Relaxed structures from a DFT study of these cases:
- the (210) surface of IrAl (Pm-3m)
- the (100) surface of IrAl (Pm-3m)
- the (111) surface of IrAl (Pm-3m)
- the (110) surface of IrAl (Pm-3m)
- the (211) surface of IrAl (Pm-3m)

They can include metastable forms and reference structures, such as a clean host or a free molecule. Learned potentials proposed many of the starting structures, and made any amorphous part.

A slab (5 Al and 4 Ir atoms), relaxed in rev-vdW-DF2 with the first atom held:
9
Lattice="3.0063 0 0 0 3.0063 0 0 0 26" pbc="T T F"
Al 0 0 12.013
Al 0 3.006 5.873
Ir 1.503 1.503 7.383
Al 0 3.006 8.954
Ir 1.503 1.503 10.491
Ir 1.503 1.503 13.534
Al 0 3.006 15.072
Ir 1.504 1.503 16.642
Al 0 3.006 18.152

A slab (4 Al and 5 Ir atoms), relaxed in rev-vdW-DF2 with the first atom held:
9
Lattice="3.0063 0 0 0 3.0063 0 0 0 26" pbc="T T F"
Ir 1.503 1.503 12.013
Ir 1.501 1.502 6.164
Al 3.005 3.005 7.43
Ir 1.502 1.503 9.062
Al 3.006 3.006 10.497
Al 0 0 13.528
Ir 1.503 1.503 14.964
Al 3.006 3.006 16.596
Ir 1.503 1.502 17.861

A slab (7 Al and 7 Ir atoms), relaxed in rev-vdW-DF2 with the first 2 atoms held:
14
Lattice="3.0063 0 0 0 4.2515 0 0 0 26" pbc="T T F"
Ir 1.503 0 12.377
Al 0 2.126 12.377
Al 3.006 4.25 5.849
Ir 1.503 2.125 6.1
Al 3.006 2.125 8.091
Ir 1.503 4.251 8.188
Al 0 4.251 10.238
Ir 1.503 2.125 10.274
Al 3.006 0 14.517
Ir 1.503 2.126 14.481
Ir 1.503 0 16.566
Al 3.006 2.126 16.664
Ir 1.502 2.125 18.655
Al 3.005 4.251 18.906

A slab (8 Al and 7 Ir atoms), relaxed in rev-vdW-DF2 with the first 3 atoms held:
15
Lattice="4.2515 0 0 -2.1258 3.6819 0 0 0 26" pbc="T T F"
Al 0 0 11.207
Ir 2.126 1.227 12.075
Al 0 2.455 12.943
Al 4.25 0.002 6.049
Ir 2.125 1.228 6.944
Al -0.001 2.456 7.567
Ir 4.25 0.001 8.682
Al 2.125 1.228 9.453
Ir -0.001 2.455 10.356
Ir 4.251 0 13.794
Al 2.124 1.228 14.697
Ir -0.002 2.455 15.468
Al 4.249 0.001 16.583
Ir 2.123 1.228 17.206
Al -0.003 2.456 18.101

A slab (7 Al and 8 Ir atoms), relaxed in rev-vdW-DF2 with the first 3 atoms held:
15
Lattice="4.2515 0 0 -2.1258 3.6819 0 0 0 26" pbc="T T F"
Ir 0 2.455 11.207
Al 0 0 12.075
Ir 2.126 1.227 12.943
Ir 0 2.454 6.216
Al 0 0 6.763
Ir 2.126 1.227 7.791
Al 0 2.454 8.615
Ir 0 0 9.498
Al 2.126 1.227 10.314
Al 0 2.455 13.836
Ir 0 0 14.651
Al 2.126 1.228 15.535
Ir 0 2.455 16.359
Al 0 0 17.387
Ir 2.126 1.228 17.933

A slab (10 Al and 9 Ir atoms), relaxed in rev-vdW-DF2 with the first 5 atoms held:
19
Lattice="3.0063 0 0 0 6.7222 0 0 0 26" pbc="T T F"
Ir 1.503 3.361 10.706
Al 0 5.378 11.378
Ir 1.503 0.672 12.05
Al 0 2.689 12.722
Ir 1.503 4.706 13.395
Al 0.001 2.865 6.1
Ir 1.504 4.692 6.791
Al 0.001 6.673 7.182
Ir 1.502 1.902 7.963
Al 0 4.013 8.695
Ir 1.503 6.044 9.394
Al 0 1.327 10.01
Al 0 0.018 14.09
Ir 1.503 2.023 14.706
Al 0.001 4.054 15.405
Ir 1.504 6.166 16.137
Al 0.001 1.395 16.918
Ir 1.503 3.377 17.308
Al 0 5.203 18

A slab (9 Al and 10 Ir atoms), relaxed in rev-vdW-DF2 with the first 5 atoms held:
19
Lattice="3.0063 0 0 0 6.7222 0 0 0 26" pbc="T T F"
Al 0 1.344 10.706
Ir 1.503 3.361 11.378
Al 0 5.378 12.05
Ir 1.503 0.672 12.722
Al 0 2.689 13.395
Ir 1.503 0.714 6.218
Al 0 2.712 6.561
Ir 1.503 4.631 7.372
Al 0 6.642 8.003
Ir 1.503 1.99 8.751
Al 0 4.019 9.304
Ir 1.503 6.046 10.074
Ir 1.503 4.71 14.026
Al 0 0.014 14.796
Ir 1.503 2.043 15.349
Al 0 4.114 16.098
Ir 1.503 6.125 16.727
Al 0 1.321 17.539
Ir 1.503 3.319 17.882

A slab (11 Al and 11 Ir atoms), relaxed in rev-vdW-DF2 with the first 6 atoms held:
22
Lattice="4.2515 0 0 0 5.207 0 0 0 26" pbc="T T F"
Ir 2.126 0.868 10.909
Al 2.126 3.471 10.909
Al 0 0 12.136
Ir 0 2.603 12.136
Al 2.126 1.736 13.364
Ir 2.126 4.339 13.364
Al 2.126 1.835 6.012
Ir 2.126 4.444 6.186
Al 0 3.518 7.047
Ir 0 0.965 7.21
Al 2.126 0.036 8.469
Ir 2.126 2.634 8.507
Al 0 1.746 9.625
Ir 0 4.343 9.697
Ir 0 0.863 14.576
Al 0 3.461 14.648
Ir 2.126 2.571 15.766
Al 2.126 5.17 15.804
Ir 0 4.241 17.063
Al 0 1.687 17.226
Ir 2.126 0.762 18.087
Al 2.126 3.37 18.261
